Relaxed structures from a DFT study of a vacancy of O next to a vacancy of O in SiO2 (P3221)

They can include metastable forms, forms that only their symmetry keeps from distorting, and reference structures, such as a clean host or a free molecule. Many lattices were held, and may come from another functional. Learned potentials proposed many of the starting structures, and made any amorphous part.

A supercell with the defect (94 O and 48 Si atoms, charge -1, net moment 1 μB), relaxed in HSE06:
142
Lattice="-12.2981 4.2602 0 -2.4596 -12.7805 0 7.3788 4.2602 10.8321" pbc="T T T"
Si -6.097 -10.527 0.017
Si -8.532 -6.266 0
Si -1.141 -1.991 0
Si -3.559 -6.207 0.052
Si -8.683 2.157 0.095
O -12.019 -6.013 0.627
O -9.557 -1.778 0.648
O -4.65 -10.288 0.678
O -7.081 -6.033 0.655
O -2.135 -5.946 0.739
O -4.665 -1.734 0.659
O -7.209 2.44 0.703
O -12.019 2.479 0.7
O -12.011 -2.656 0.982
O -2.174 -11.039 1.121
O -9.561 -6.736 1.146
O -7.107 -2.534 1.136
O -2.215 -2.478 1.105
O -4.606 -6.739 1.163
O -9.664 1.598 1.237
O -4.681 1.801 1.154
Si -3.599 -10.755 1.808
Si -11.02 -6.507 1.797
Si -6.065 -6.523 1.806
Si -1.014 -6.431 1.807
Si -8.549 -2.277 1.806
Si -3.639 -2.243 1.79
Si -6.133 2.004 1.813
Si -11.156 1.79 1.966
O -11.531 -7.894 2.428
O -6.58 -7.907 2.448
O -9.063 -3.654 2.452
O -4.162 -3.609 2.469
O -6.569 0.612 2.483
O -1.647 0.671 2.506
O -1.587 -7.741 2.556
O -0.629 -5.24 2.787
O -3.459 -9.58 2.901
O -3.546 -1.112 2.932
O -10.953 -5.387 2.954
O -6.008 -5.403 2.964
O -8.43 -1.158 2.96
O 1.371 -1.185 2.992
O -6.04 3.145 2.951
Si -7.524 -8.533 3.599
Si -2.55 -8.459 3.616
Si -5.091 -4.254 3.618
Si 0.448 -4.261 3.62
Si -10.032 -4.233 3.616
Si -7.514 -0.017 3.627
Si -2.559 -0.049 3.622
Si -10 4.23 3.58
O -10.939 -3.076 4.229
O 1.385 1.134 4.237
O -8.437 -7.39 4.264
O -3.543 -7.38 4.281
O -6.054 -3.148 4.277
O -8.437 1.124 4.281
O -3.485 1.051 4.346
O -0.649 -3.288 4.436
O -1.61 -0.792 4.677
O -9.028 3.646 4.74
O -4.121 3.579 4.723
O -1.643 -9.137 4.762
O -9.095 -4.894 4.758
O -4.154 -4.878 4.772
O -6.556 -0.629 4.771
Si 1.133 -6.061 5.268
Si -8.547 -6.255 5.405
Si -3.634 -6.253 5.43
Si -1.048 -2.109 5.425
Si -6.13 -2.029 5.441
Si -3.599 2.232 5.43
Si -8.537 2.27 5.407
Si 1.331 2.257 5.389
O -7.095 -5.994 6.05
O -9.679 -1.614 6.007
O 2.782 2.476 6.047
O -2.207 -5.994 6.101
O -4.686 -1.875 6.131
O -7.088 2.516 6.07
O -2.154 2.514 6.078
O 0.254 -1.621 6.25
O 0.263 -6.756 6.528
O -2.182 -2.612 6.475
O -7.223 -2.45 6.54
O -4.655 -6.767 6.567
O 2.737 -2.467 6.56
O -4.624 1.776 6.587
O 0.325 1.784 6.556
O -7.068 6.011 6.579
Si -6.104 -6.512 7.211
Si -1.159 -6.51 7.214
Si -3.586 -2.352 7.21
Si -8.689 -2.147 7.155
Si -6.083 2.01 7.223
Si -1.124 1.998 7.208
Si 3.776 1.999 7.221
Si 1.321 -2.225 7.285
O 3.132 -7.792 7.837
O -1.599 0.58 7.805
O -4.165 4.883 7.844
O -1.72 -7.868 7.893
O -4.059 -3.709 7.946
O 0.799 -3.631 7.874
O -6.596 0.625 7.858
O 3.267 0.619 7.881
O 3.749 -5.302 8.34
O -3.455 -1.19 8.326
O -6.029 -5.393 8.364
O -1.072 -5.399 8.389
O -6.018 3.121 8.39
O -1.076 3.092 8.39
O 3.837 3.121 8.375
O 1.471 -1.184 8.503
Si 2.3 -8.502 9.015
Si -0.135 -4.266 9.024
Si -7.554 0.027 9.013
Si -2.539 -0.033 8.96
Si -5.071 4.259 9.025
Si -0.186 4.268 9.042
Si -5.071 -4.303 9.06
Si 2.368 0.017 9.077
O -5.992 -3.116 9.636
O -3.458 1.144 9.553
O 1.345 -7.421 9.73
O -1.075 -3.134 9.683
O 3.9 -3.046 9.702
O 1.395 1.155 9.666
O -1.169 5.349 9.713
O -5.995 5.393 9.679
O 5.747 3.642 10.124
O 0.808 -4.883 10.178
O -6.635 -0.646 10.154
O -1.634 -0.626 10.157
O -4.115 3.611 10.152
O 0.755 3.647 10.198
O -4.255 -4.969 10.274
O 3.31 -0.549 10.257
Si -6.087 -2.012 10.802
Si -3.59 2.211 10.754
Si 1.277 2.265 10.83
